Relaxed structures from a DFT study of these cases:
- the reaction O-H* + Ru(tmm)(CO)3 → O-Ru(CO)3(tmm·H)* (Ru(tmm)(CO)3 = tricarbonyl(trimethylenemethane)ruthenium) at a full inhibitor layer of butanethiol (bound by BuSH + OH* → C4H9S* + H2O; 3.3 per nm²), less one molecule per cell, on amorphous HfO2 with 6.7 OH per nm²
- the reaction Ru(tmm)(CO)3 → Ru(tmm)(CO)2* + CO (Ru(tmm)(CO)3 = tricarbonyl(trimethylenemethane)ruthenium) at a full inhibitor layer of butanethiol (bound by BuSH + OH* → C4H9S* + H2O; 3.3 per nm²), less one molecule per cell, on amorphous HfO2 with 6.7 OH per nm²
- tricarbonyl(trimethylenemethane)ruthenium adsorbed on a full inhibitor layer of butanethiol (bound by BuSH + OH* → C4H9S* + H2O; 3.3 per nm²), less one molecule per cell, on amorphous HfO2 with 6.7 OH per nm²
- the reaction [C4H9S]* + Ru(tmm)(CO)3 → [C4H9S]Ru(tmm)(CO)2* + CO (Ru(tmm)(CO)3 = tricarbonyl(trimethylenemethane)ruthenium) at a full inhibitor layer of butanethiol (bound by BuSH + OH* → C4H9S* + H2O; 3.3 per nm²), less one molecule per cell, on amorphous HfO2 with 6.7 OH per nm²
- the reaction [C4H9S]* + Ru(tmm)(CO)3 → [C4H9S]Ru(tmm)(CO)2* + CO (Ru(tmm)(CO)3 = tricarbonyl(trimethylenemethane)ruthenium) at a full inhibitor layer of butanethiol (bound by BuSH + OH* → C4H9S* + H2O; 3.3 per nm²) on amorphous HfO2 with 6.7 OH per nm²
- tricarbonyl(trimethylenemethane)ruthenium adsorbed on a full inhibitor layer of butanethiol (bound by BuSH + OH* → C4H9S* + H2O; 3.3 per nm²) on amorphous HfO2 with 6.7 OH per nm²
- the reaction O-H* + Ru(tmm)(CO)3 → O-Ru(CO)3(tmm·H)* (Ru(tmm)(CO)3 = tricarbonyl(trimethylenemethane)ruthenium) at a full inhibitor layer of butanethiol (bound by BuSH + OH* → C4H9S* + H2O; 3.3 per nm²) on amorphous HfO2 with 6.7 OH per nm²
- the reaction Ru(tmm)(CO)3 → Ru(tmm)(CO)2* + CO (Ru(tmm)(CO)3 = tricarbonyl(trimethylenemethane)ruthenium) at a full inhibitor layer of butanethiol (bound by BuSH + OH* → C4H9S* + H2O; 3.3 per nm²) on amorphous HfO2 with 6.7 OH per nm²

They can include metastable forms and reference structures, such as a clean host or a free molecule. Learned potentials proposed many of the starting structures, and made any amorphous part.

A slab (C23H52Hf28O62RuS4), relaxed in r2SCAN+rVV10 with the first 49 atoms held:
170
Lattice="11.0452 0 0 -0.3012 10.8186 0 0 0 35" pbc="T T F"
H 3.936 6.808 6
O 4.147 7.473 6.655
H 0.503 1.544 7.021
H 2.618 3.776 7.005
O 1.034 0.885 7.479
O 1.971 3.436 7.627
H 6.892 8.544 7.691
O 1.544 9.102 7.869
O 9.528 8.735 8.066
Hf 3.057 7.979 8.209
H 4.377 10.627 8.22
O 2.018 6.307 8.3
O 4.565 9.685 8.311
O 6.901 8.257 8.61
Hf -0.088 9.996 8.559
O 10.165 4.413 8.75
Hf 2.333 1.742 8.914
O 4.261 1.958 8.916
Hf 1.026 4.792 8.981
H 6.879 6.044 8.958
O 9.872 0.572 9.287
O 6.962 5.309 9.578
O 7.571 2.533 9.751
Hf 8.725 8.243 9.782
O 1.72 0.124 9.932
Hf 5.617 9.168 10.042
O 1.548 3.061 10.13
Hf 8.717 4.309 10.109
O 3.958 7.954 10.117
Hf 5.618 2.347 10.356
O 9.403 6.454 10.389
O 10.53 9.066 10.431
O 5.564 0.263 10.567
Hf 8.797 1.012 10.78
O 7.66 9.826 10.836
O 0.983 5.385 10.872
O 5.046 4.194 10.951
O 6.887 7.56 10.973
O 9.74 2.813 11.216
Hf 6.206 5.764 11.69
O 1.466 8.172 11.661
Hf 0.733 10.249 11.7
Hf -0.152 6.857 11.828
Hf 0.517 3.438 11.92
O 7.726 4.499 11.956
O 4.279 2.079 12.061
O 6.846 1.814 12.203
Hf 3.387 7.977 12.179
O 5.192 9.052 12.168
O 9.968 0.189 12.264
O 1.005 1.501 12.365
O 4.164 6.144 12.362
O 10.275 5.014 12.597
O 2.808 10.188 12.597
Hf 5.131 0.321 12.693
Hf 7.373 8.723 12.731
Hf 4.002 3.961 12.799
O 9.392 8.114 12.784
O 2.028 4.127 13.231
O 6.813 6.879 13.383
Hf 7.36 3.182 13.606
O 5.76 4.394 13.603
O 6.647 10.451 13.556
O 0.424 9.894 13.703
O 0.395 6.833 13.876
Hf 10.788 1.076 13.999
O 3.061 8.055 14.244
O 8.835 1.789 14.273
O -0.014 3.13 14.322
O 3.789 2.807 14.575
Hf 10.285 5.104 14.574
O 4.399 0.207 14.667
Hf 10.13 8.606 14.722
Hf 2.236 10.089 14.724
O 8.28 4.727 14.824
O 7.907 8.703 14.899
O 1.581 1.127 15.075
O 6.447 1.941 15.05
H 4.86 7.414 15.06
Hf 7.886 0.267 15.157
Hf 7.525 6.648 15.238
Hf 1.962 3.306 15.27
Hf 1.889 6.813 15.369
O 9.58 10.537 15.362
O 3.259 5.18 15.561
O 9.527 6.818 15.572
O 5.453 7.028 15.733
O 0.905 8.565 15.786
O 0.799 5.061 15.864
Hf 4.6 1.76 16.043
O 5.36 3.716 16.824
H 6.325 3.692 16.803
O 2.907 2.618 17.039
H 10.918 3.381 16.955
Hf 4.529 5.67 16.983
O 3.048 7.201 17.056
S 3.1 10.245 17.221
H 0.368 1.689 17.273
H 3.204 8.149 17.275
H 0.705 10.153 17.308
S 6.792 0.673 17.415
C 10.955 2.586 17.697
S 7.051 6.3 17.727
H 9.79 9.253 17.783
H 9.92 2.331 17.949
H 10.339 7.595 18.033
C 1.469 10.239 18.076
H 1.22 4.971 18.174
H 9.161 5.299 18.228
H 7.865 4.092 18.284
H 7.059 9.337 18.338
H 1.666 0.391 18.548
C 9.961 8.484 18.544
C 8.142 5.109 18.578
H 1.628 8.166 18.649
C 6.614 10.246 18.747
C 0.598 3.059 18.943
C 1.232 4.323 19.041
H 8.989 8.232 18.97
C 1.327 9.116 19.098
H 5.595 10.008 19.05
Ru 2.875 2.723 19.247
C 4.783 3.307 19.299
H 4.135 8.202 19.399
S 4.094 5.799 19.514
H 8.744 0.207 19.558
C -0.105 8.954 19.613
O 5.858 3.138 19.668
H 0.339 1.137 19.844
C 3.65 1.063 19.774
H 5.728 7.564 19.827
H 2.005 9.292 19.938
C 7.427 10.802 19.907
C 0.726 2.138 19.988
H 1.275 4.835 19.994
C 4.657 7.469 20.021
C 8.024 5.275 20.085
H 10.583 9.89 20.059
H 7.293 0.94 20.218
O 4.073 0.187 20.381
H 6.967 5.23 20.364
H 8.38 6.272 20.367
H -0.089 8.224 20.43
H 8.522 3.22 20.471
H 9.871 4.328 20.644
C 8.803 4.211 20.848
H 7.931 8.907 20.809
H 0.758 2.466 21.02
C 2.946 3.214 21.03
C 7.488 9.864 21.107
H 6.468 9.64 21.436
C 4.352 7.695 21.495
H 3.293 7.481 21.686
H 4.495 8.759 21.719
H 9.307 10.684 21.96
O 3.017 3.534 22.127
H 5.078 5.802 22.198
H 6.277 7.081 22.213
C 8.546 4.28 22.347
C 8.278 10.467 22.26
C 5.223 6.862 22.427
H 8.128 0.586 22.592
H 7.488 4.12 22.566
H 8.82 5.26 22.748
H 9.119 3.526 22.89
H 8.318 9.793 23.118
C 4.927 7.123 23.896
H 3.887 6.888 24.133
H 5.094 8.174 24.15
H 5.561 6.519 24.547

A slab (C23H52Hf28O62RuS4), relaxed in r2SCAN+rVV10 with the first 49 atoms held:
170
Lattice="11.0452 0 0 -0.3012 10.8186 0 0 0 35" pbc="T T F"
H 3.936 6.808 6
O 4.147 7.473 6.655
H 0.503 1.544 7.021
H 2.618 3.776 7.005
O 1.034 0.885 7.479
O 1.971 3.436 7.627
H 6.892 8.544 7.691
O 1.544 9.102 7.869
O 9.528 8.735 8.066
Hf 3.057 7.979 8.209
H 4.377 10.627 8.22
O 2.018 6.307 8.3
O 4.565 9.685 8.311
O 6.901 8.257 8.61
Hf -0.088 9.996 8.559
O 10.165 4.413 8.75
Hf 2.333 1.742 8.914
O 4.261 1.958 8.916
Hf 1.026 4.792 8.981
H 6.879 6.044 8.958
O 9.872 0.572 9.287
O 6.962 5.309 9.578
O 7.571 2.533 9.751
Hf 8.725 8.243 9.782
O 1.72 0.124 9.932
Hf 5.617 9.168 10.042
O 1.548 3.061 10.13
Hf 8.717 4.309 10.109
O 3.958 7.954 10.117
Hf 5.618 2.347 10.356
O 9.403 6.454 10.389
O 10.53 9.066 10.431
O 5.564 0.263 10.567
Hf 8.797 1.012 10.78
O 7.66 9.826 10.836
O 0.983 5.385 10.872
O 5.046 4.194 10.951
O 6.887 7.56 10.973
O 9.74 2.813 11.216
Hf 6.206 5.764 11.69
O 1.466 8.172 11.661
Hf 0.733 10.249 11.7
Hf -0.152 6.857 11.828
Hf 0.517 3.438 11.92
O 7.726 4.499 11.956
O 4.279 2.079 12.061
O 6.846 1.814 12.203
Hf 3.387 7.977 12.179
O 5.192 9.052 12.168
O 9.967 0.19 12.264
O 1.005 1.501 12.365
O 4.164 6.144 12.362
O 10.275 5.014 12.596
O 2.808 10.188 12.597
Hf 5.13 0.321 12.693
Hf 7.372 8.723 12.731
Hf 4.002 3.961 12.799
O 9.392 8.114 12.784
O 2.028 4.126 13.23
O 6.813 6.878 13.382
Hf 7.36 3.182 13.606
O 5.76 4.394 13.603
O 6.647 10.451 13.556
O 0.423 9.894 13.704
O 0.395 6.834 13.875
Hf 10.788 1.076 13.999
O 3.06 8.056 14.243
O 8.835 1.79 14.273
O -0.014 3.13 14.321
O 3.789 2.807 14.575
Hf 10.285 5.104 14.573
O 4.398 0.208 14.667
Hf 10.129 8.607 14.722
Hf 2.235 10.09 14.724
O 8.281 4.726 14.824
O 7.906 8.703 14.899
O 6.446 1.941 15.05
O 1.58 1.128 15.074
H 4.861 7.413 15.057
Hf 7.884 0.268 15.157
Hf 7.525 6.648 15.238
Hf 1.962 3.307 15.27
Hf 1.889 6.814 15.368
O 9.579 10.537 15.361
O 3.259 5.181 15.559
O 9.528 6.818 15.571
O 5.454 7.027 15.731
O 0.903 8.565 15.787
O 0.799 5.062 15.863
Hf 4.599 1.761 16.045
O 5.36 3.717 16.824
H 6.326 3.691 16.806
O 2.905 2.619 17.039
H 10.91 3.387 16.953
Hf 4.529 5.67 16.982
O 3.049 7.201 17.054
S 3.097 10.246 17.22
H 0.372 1.699 17.271
H 3.205 8.149 17.276
H 0.7 10.177 17.306
S 6.787 0.674 17.415
C 10.951 2.592 17.694
S 7.05 6.305 17.727
H 9.768 9.309 17.797
H 9.918 2.329 17.945
H 10.276 7.635 18.022
C 1.465 10.24 18.074
H 1.218 4.979 18.171
H 9.159 5.309 18.239
H 7.864 4.101 18.299
H 7.02 9.334 18.346
C 9.929 8.528 18.548
H 1.672 0.383 18.566
C 8.139 5.12 18.587
H 1.59 8.154 18.605
C 6.593 10.253 18.752
C 0.591 3.068 18.941
C 1.226 4.331 19.039
H 8.957 8.296 18.985
C 1.315 9.1 19.075
H 5.571 10.035 19.06
Ru 2.865 2.729 19.249
C 4.776 3.304 19.3
H 4.129 8.2 19.389
S 4.096 5.797 19.512
H 8.743 0.169 19.56
C -0.112 8.958 19.609
O 5.85 3.133 19.671
H 0.332 1.146 19.842
C 3.625 1.064 19.784
H 5.72 7.57 19.836
H 2.009 9.248 19.908
C 7.419 10.799 19.908
C 0.719 2.147 19.987
H 1.269 4.844 19.992
C 4.647 7.47 20.019
C 8.018 5.296 20.093
H 10.603 9.893 20.078
H 7.312 0.952 20.207
O 4.029 0.182 20.394
H 6.961 5.245 20.371
H 8.368 6.297 20.369
H -0.099 8.213 20.413
H 8.519 3.247 20.507
H 9.87 4.356 20.649
H 7.854 8.896 20.829
C 8.804 4.243 20.865
H 0.748 2.475 21.018
C 2.937 3.227 21.029
C 7.446 9.872 21.117
H 6.42 9.688 21.448
C 4.324 7.7 21.489
H 3.265 7.48 21.668
H 4.458 8.765 21.711
H 9.296 10.624 21.967
O 3.003 3.552 22.125
H 5.053 5.813 22.206
H 6.243 7.1 22.234
C 8.259 10.455 22.266
C 8.562 4.338 22.366
C 5.189 6.875 22.433
H 8.147 0.597 22.584
H 7.506 4.184 22.598
H 8.843 5.323 22.747
H 9.139 3.591 22.915
H 8.266 9.79 23.132
C 4.871 7.139 23.898
H 3.831 6.891 24.123
H 5.021 8.192 24.149
H 5.505 6.545 24.559

A slab (C16H46Hf28O59S4), relaxed in r2SCAN+rVV10 with the first 49 atoms held:
153
Lattice="11.0452 0 0 -0.3012 10.8186 0 0 0 30" pbc="T T F"
H 3.936 6.808 6
O 4.147 7.473 6.655
H 0.503 1.544 7.021
H 2.618 3.776 7.005
O 1.034 0.885 7.479
O 1.971 3.436 7.627
H 6.892 8.544 7.691
O 1.544 9.102 7.87
O 9.528 8.735 8.066
Hf 3.057 7.979 8.209
H 4.377 10.627 8.22
O 2.018 6.307 8.3
O 4.565 9.685 8.312
O 6.901 8.257 8.61
Hf -0.088 9.996 8.559
O 10.165 4.413 8.75
Hf 2.333 1.742 8.914
O 4.261 1.958 8.916
Hf 1.026 4.792 8.981
H 6.879 6.044 8.958
O 9.872 0.572 9.287
O 6.962 5.309 9.578
O 7.571 2.533 9.751
Hf 8.725 8.243 9.782
O 1.72 0.124 9.932
Hf 5.617 9.168 10.042
O 1.548 3.061 10.13
Hf 8.717 4.309 10.109
O 3.958 7.954 10.117
Hf 5.618 2.347 10.356
O 9.403 6.454 10.389
O 10.53 9.066 10.431
O 5.564 0.263 10.567
Hf 8.797 1.012 10.78
O 7.66 9.826 10.836
O 0.983 5.385 10.872
O 5.046 4.194 10.951
O 6.887 7.56 10.973
O 9.74 2.813 11.216
Hf 6.206 5.764 11.69
O 1.466 8.172 11.661
Hf 0.733 10.249 11.7
Hf -0.152 6.857 11.828
Hf 0.517 3.438 11.92
O 7.726 4.499 11.956
O 4.279 2.079 12.061
O 6.846 1.814 12.203
Hf 3.387 7.977 12.179
O 5.192 9.052 12.168
O 9.966 0.188 12.263
O 1.007 1.497 12.359
O 4.178 6.15 12.357
O 10.276 5.034 12.602
O 2.801 10.182 12.592
Hf 5.135 0.318 12.681
Hf 7.377 8.716 12.737
Hf 4.021 3.963 12.798
O 9.393 8.117 12.799
O 2.04 4.138 13.183
O 6.816 6.872 13.4
O 6.662 10.449 13.545
Hf 7.376 3.183 13.6
O 5.773 4.392 13.612
O 0.422 9.891 13.711
O 0.394 6.849 13.906
Hf 10.775 1.069 13.993
O -0.029 3.14 14.237
O 8.834 1.79 14.289
O 3.037 8.06 14.267
O 3.783 2.775 14.529
O 4.417 0.16 14.638
Hf 10.276 5.126 14.581
Hf 10.133 8.61 14.744
Hf 2.226 10.079 14.739
O 8.276 4.738 14.819
O 7.893 8.704 14.921
O 6.449 1.92 15.034
O 1.572 1.155 15.06
Hf 1.923 3.312 15.138
Hf 7.88 0.253 15.163
H 4.884 7.535 15.202
Hf 7.5 6.659 15.267
O 3.294 5.207 15.438
Hf 1.883 6.824 15.415
O 9.573 10.534 15.354
O 9.514 6.828 15.594
O 0.82 5.026 15.836
O 5.473 7.09 15.839
O 0.91 8.593 15.834
Hf 4.617 1.709 15.989
H 10.385 3.118 16.799
O 5.33 3.608 16.818
H 6.293 3.576 16.823
O 2.849 2.665 16.935
Hf 4.517 5.542 16.928
H 8.121 3.887 17.238
O 3.011 7.072 17.175
S 3.161 10.353 17.195
S 6.753 0.609 17.423
H 3.149 7.972 17.516
H 1.211 0.257 17.587
H 2.945 3.283 17.693
S 7.052 5.986 17.744
H 9.47 1.998 17.801
C 10.356 2.638 17.783
H 9.94 5.486 17.785
H 0.189 1.996 17.853
C 8.064 4.51 18.136
H 5.99 9.155 18.088
C 1.66 10.591 18.214
H 8.44 9.391 18.416
H 1.294 9.589 18.448
C 9.467 4.898 18.578
C 6.395 10.029 18.601
C 10.341 3.684 18.896
H 7.543 3.946 18.912
H 0.313 4.042 19.08
H 2.474 1.601 19.199
H 5.074 3.042 19.163
S 3.523 4.908 19.161
C 7.76 9.742 19.203
H 5.678 10.321 19.371
C 2.225 0.573 19.476
H 9.401 5.554 19.452
H 8.194 10.671 19.591
H 10.002 3.216 19.828
H 0.122 0.84 19.86
C 4.596 3.64 19.943
H 7.215 7.794 19.926
H 3.1 0.167 19.998
H 9.732 8.024 20.094
H 6.219 4.996 20.322
C 7.685 8.702 20.316
C 1.025 0.572 20.419
H 3.935 2.978 20.508
H 7.003 2.587 20.58
H 0.56 10.374 20.791
C 5.647 4.236 20.866
C 9.058 8.369 20.883
H 7.033 9.074 21.114
H 1.338 2.56 21.223
H 9.515 9.247 21.346
C 6.592 3.17 21.415
C 1.211 1.536 21.584
H 8.316 4.466 21.626
H 9 7.585 21.641
H 5.157 4.763 21.691
H 6.026 2.458 22.025
H 2.098 1.277 22.168
C 7.731 3.767 22.231
H 0.353 1.523 22.259
H 8.41 2.998 22.602
H 7.348 4.32 23.091

A slab (C23H52Hf28O62RuS4), relaxed in r2SCAN+rVV10 with the first 49 atoms held:
170
Lattice="11.0452 0 0 -0.3012 10.8186 0 0 0 35" pbc="T T F"
H 3.936 6.808 6
O 4.147 7.473 6.655
H 0.503 1.544 7.021
H 2.618 3.776 7.005
O 1.034 0.885 7.479
O 1.971 3.436 7.627
H 6.892 8.544 7.691
O 1.544 9.102 7.87
O 9.528 8.735 8.066
Hf 3.057 7.979 8.209
H 4.377 10.627 8.22
O 2.018 6.307 8.3
O 4.565 9.685 8.311
O 6.901 8.257 8.61
Hf -0.088 9.996 8.559
O 10.165 4.413 8.75
Hf 2.333 1.742 8.914
O 4.261 1.958 8.916
Hf 1.026 4.792 8.981
H 6.879 6.044 8.958
O 9.872 0.572 9.287
O 6.962 5.309 9.578
O 7.571 2.533 9.751
Hf 8.725 8.243 9.782
O 1.72 0.124 9.932
Hf 5.617 9.168 10.042
O 1.548 3.061 10.13
Hf 8.717 4.309 10.109
O 3.958 7.954 10.117
Hf 5.618 2.347 10.356
O 9.403 6.454 10.389
O 10.53 9.066 10.431
O 5.564 0.263 10.567
Hf 8.797 1.012 10.78
O 7.66 9.826 10.836
O 0.983 5.385 10.872
O 5.046 4.194 10.951
O 6.887 7.56 10.973
O 9.74 2.813 11.216
Hf 6.206 5.764 11.69
O 1.466 8.172 11.661
Hf 0.733 10.249 11.7
Hf -0.152 6.857 11.828
Hf 0.517 3.438 11.92
O 7.726 4.499 11.956
O 4.279 2.079 12.061
O 6.846 1.814 12.203
Hf 3.387 7.977 12.179
O 5.192 9.052 12.168
O 9.966 0.182 12.26
O 1.005 1.493 12.355
O 4.178 6.152 12.355
O 10.276 5.04 12.603
O 2.8 10.178 12.588
Hf 5.136 0.319 12.677
Hf 7.378 8.715 12.737
Hf 4.024 3.968 12.806
O 9.397 8.112 12.807
O 2.039 4.134 13.175
O 6.81 6.874 13.399
O 6.666 10.448 13.542
Hf 7.376 3.18 13.6
O 5.778 4.394 13.615
O 0.424 9.887 13.716
O 0.411 6.841 13.916
Hf 10.767 1.063 13.985
O -0.034 3.14 14.213
O 8.831 1.784 14.283
O 3.042 8.066 14.282
O 3.78 2.778 14.535
O 4.418 0.16 14.624
Hf 10.283 5.126 14.581
Hf 2.231 10.081 14.744
O 8.283 4.742 14.805
Hf 10.134 8.611 14.753
O 7.888 8.699 14.923
O 6.449 1.919 15.031
O 1.562 1.162 15.054
Hf 1.916 3.299 15.119
Hf 7.872 0.249 15.165
H 4.868 7.507 15.197
Hf 7.498 6.655 15.263
O 9.567 10.529 15.349
O 3.338 5.248 15.369
Hf 1.884 6.827 15.423
O 9.515 6.826 15.592
O 0.835 5.008 15.835
O 5.455 7.063 15.839
O 0.91 8.586 15.851
Hf 4.614 1.695 15.993
H 10.166 2.811 16.507
O 2.831 2.703 16.929
H 6.262 3.541 16.905
O 5.301 3.584 16.852
Hf 4.515 5.517 16.904
H 8.006 3.834 17.056
S 3.171 10.4 17.17
O 2.946 6.889 17.268
S 6.71 0.613 17.404
C 10.078 2.376 17.508
H 1.411 0.66 17.648
H 10.808 1.571 17.586
H 9.089 1.917 17.573
H 9.921 5.296 17.557
S 7.057 5.941 17.722
H 2.884 3.193 17.77
C 8.023 4.407 17.987
H 2.696 7.25 18.133
H 5.681 9.289 18.213
C 1.729 10.784 18.212
H 8.154 9.096 18.276
H 1.172 9.851 18.329
C 9.464 4.704 18.356
C 10.276 3.429 18.586
H 0.291 3.701 18.637
C 6.283 10.094 18.638
H 7.528 3.826 18.766
H 0.767 6.118 18.795
C 7.639 9.6 19.105
H 9.492 5.332 19.25
H 5.237 2.987 19.286
S 3.699 4.81 19.289
H 0.811 7.885 19.293
H 2.934 1.51 19.388
H 8.27 10.45 19.392
H 5.715 10.517 19.466
C 2.426 0.553 19.555
H 10.014 3.005 19.562
C 0.947 6.847 19.579
H 9.294 7.522 19.845
H 0.474 1.372 19.935
H 6.812 7.834 20.01
C 4.868 3.64 20.082
H 2.849 10.717 20.05
H 6.545 4.989 20.185
C 7.501 8.64 20.282
C 1.222 0.772 20.464
H 7.323 2.578 20.53
H 0.7 4.345 20.554
C 3.78 7.881 20.732
C 8.84 8.052 20.685
H 0.443 10.626 20.67
H 4.267 3.03 20.762
C 6.024 4.279 20.832
O 4.337 8.891 20.781
Ru 2.699 6.364 20.914
C 0.635 6.482 20.93
H 9.542 8.833 20.992
H 7.042 9.166 21.124
H 8.757 4.496 21.345
C 0.843 5.122 21.291
C 6.997 3.224 21.357
H 8.747 7.347 21.514
H 2.04 2.442 21.576
H 5.646 4.865 21.671
H 1.027 8.49 21.667
C 1.602 1.458 21.769
C 1.069 7.435 21.912
C 8.21 3.848 22.034
H 6.473 2.567 22.059
H 2.338 0.868 22.321
H 0.717 4.833 22.327
H 0.736 1.604 22.416
H 8.904 3.087 22.397
C 3.537 5.783 22.492
H 7.907 4.46 22.887
H 0.949 7.194 22.961
O 3.939 5.455 23.52
O 10.159 3.522 27.296
C 10.618 4.335 27.924

A slab (C22H52Hf28O61RuS4), relaxed in r2SCAN+rVV10 with the first 49 atoms held:
168
Lattice="11.0452 0 0 -0.3012 10.8186 0 0 0 35" pbc="T T F"
H 3.936 6.808 6
O 4.147 7.473 6.655
H 0.503 1.544 7.021
H 2.618 3.776 7.005
O 1.034 0.885 7.479
O 1.971 3.436 7.627
H 6.892 8.544 7.691
O 1.544 9.102 7.869
O 9.528 8.735 8.066
Hf 3.057 7.979 8.209
H 4.377 10.627 8.22
O 2.018 6.307 8.3
O 4.565 9.685 8.311
O 6.901 8.257 8.61
Hf -0.088 9.996 8.559
O 10.165 4.413 8.75
Hf 2.333 1.742 8.914
O 4.261 1.958 8.916
Hf 1.026 4.792 8.981
H 6.879 6.044 8.958
O 9.872 0.572 9.287
O 6.962 5.309 9.578
O 7.571 2.533 9.751
Hf 8.725 8.243 9.782
O 1.72 0.124 9.932
Hf 5.617 9.168 10.042
O 1.548 3.061 10.13
Hf 8.717 4.309 10.109
O 3.958 7.954 10.117
Hf 5.618 2.347 10.356
O 9.403 6.454 10.389
O 10.53 9.066 10.431
O 5.564 0.263 10.567
Hf 8.797 1.012 10.78
O 7.66 9.826 10.836
O 0.983 5.385 10.872
O 5.046 4.194 10.951
O 6.887 7.56 10.973
O 9.74 2.813 11.216
Hf 6.206 5.764 11.69
O 1.466 8.172 11.661
Hf 0.733 10.249 11.7
Hf -0.152 6.857 11.828
Hf 0.517 3.438 11.92
O 7.726 4.499 11.956
O 4.279 2.079 12.061
O 6.846 1.814 12.203
Hf 3.387 7.977 12.179
O 5.192 9.052 12.168
O 9.966 0.182 12.259
O 1.005 1.493 12.355
O 4.178 6.152 12.355
O 10.276 5.04 12.603
O 2.8 10.178 12.588
Hf 5.136 0.319 12.677
Hf 7.378 8.715 12.737
Hf 4.024 3.968 12.806
O 9.397 8.112 12.807
O 2.039 4.134 13.175
O 6.81 6.874 13.399
O 6.665 10.448 13.542
Hf 7.376 3.18 13.6
O 5.778 4.393 13.615
O 0.424 9.887 13.716
O 0.41 6.841 13.916
Hf 10.767 1.063 13.985
O -0.034 3.14 14.212
O 8.831 1.784 14.283
O 3.042 8.066 14.282
O 3.78 2.778 14.535
O 4.418 0.16 14.624
Hf 10.283 5.126 14.581
Hf 2.231 10.081 14.744
O 8.283 4.741 14.805
Hf 10.134 8.611 14.753
O 7.888 8.699 14.923
O 6.449 1.92 15.031
O 1.561 1.162 15.054
Hf 1.915 3.298 15.119
Hf 7.872 0.249 15.165
H 4.868 7.507 15.198
Hf 7.499 6.655 15.263
O 9.567 10.529 15.349
O 3.338 5.249 15.369
Hf 1.884 6.827 15.423
O 9.515 6.826 15.592
O 0.835 5.008 15.835
O 5.455 7.063 15.84
O 0.91 8.586 15.851
Hf 4.615 1.695 15.993
H 10.15 2.819 16.502
O 2.83 2.703 16.929
H 6.262 3.541 16.908
O 5.3 3.584 16.854
Hf 4.515 5.517 16.905
H 8.007 3.832 17.058
S 3.172 10.399 17.169
O 2.945 6.89 17.268
S 6.712 0.613 17.405
C 10.081 2.381 17.503
H 1.409 0.652 17.649
H 10.823 1.585 17.568
H 9.1 1.909 17.58
H 9.919 5.301 17.556
S 7.058 5.94 17.722
H 2.883 3.192 17.77
C 8.024 4.407 17.989
H 2.695 7.251 18.133
H 5.68 9.29 18.213
C 1.732 10.781 18.215
H 8.153 9.093 18.276
H 1.18 9.846 18.337
C 9.465 4.706 18.356
C 10.282 3.434 18.581
H 0.295 3.709 18.627
C 6.283 10.094 18.638
H 7.53 3.826 18.769
H 0.764 6.13 18.795
C 7.639 9.599 19.105
H 5.241 2.993 19.292
S 3.698 4.812 19.29
H 9.493 5.333 19.25
H 0.813 7.896 19.297
H 2.934 1.517 19.381
H 8.271 10.447 19.391
H 5.716 10.518 19.467
C 2.431 0.558 19.553
H 10.025 3.007 19.558
C 0.946 6.856 19.581
H 9.291 7.519 19.848
H 0.473 1.364 19.932
H 6.81 7.835 20.012
C 4.871 3.648 20.086
H 2.857 10.728 20.05
H 6.548 4.998 20.181
C 7.5 8.64 20.283
C 1.228 0.777 20.464
H 0.693 4.353 20.549
H 7.323 2.588 20.553
C 3.779 7.882 20.735
C 8.839 8.052 20.687
H 0.458 10.628 20.683
H 4.273 3.039 20.768
C 6.025 4.293 20.834
O 4.337 8.893 20.785
Ru 2.697 6.366 20.915
C 0.633 6.489 20.93
H 9.541 8.832 20.992
H 7.041 9.167 21.124
H 8.76 4.511 21.346
C 0.838 5.128 21.288
C 6.996 3.243 21.371
H 8.745 7.349 21.518
H 2.036 2.465 21.555
H 5.644 4.888 21.665
H 1.03 8.494 21.673
C 1.607 1.48 21.76
C 1.069 7.439 21.915
C 8.208 3.874 22.044
H 6.47 2.595 22.081
H 2.351 0.903 22.316
H 0.71 4.836 22.323
H 0.742 1.626 22.41
H 8.9 3.117 22.419
C 3.532 5.779 22.491
H 7.905 4.499 22.887
H 0.948 7.194 22.964
O 3.933 5.448 23.519
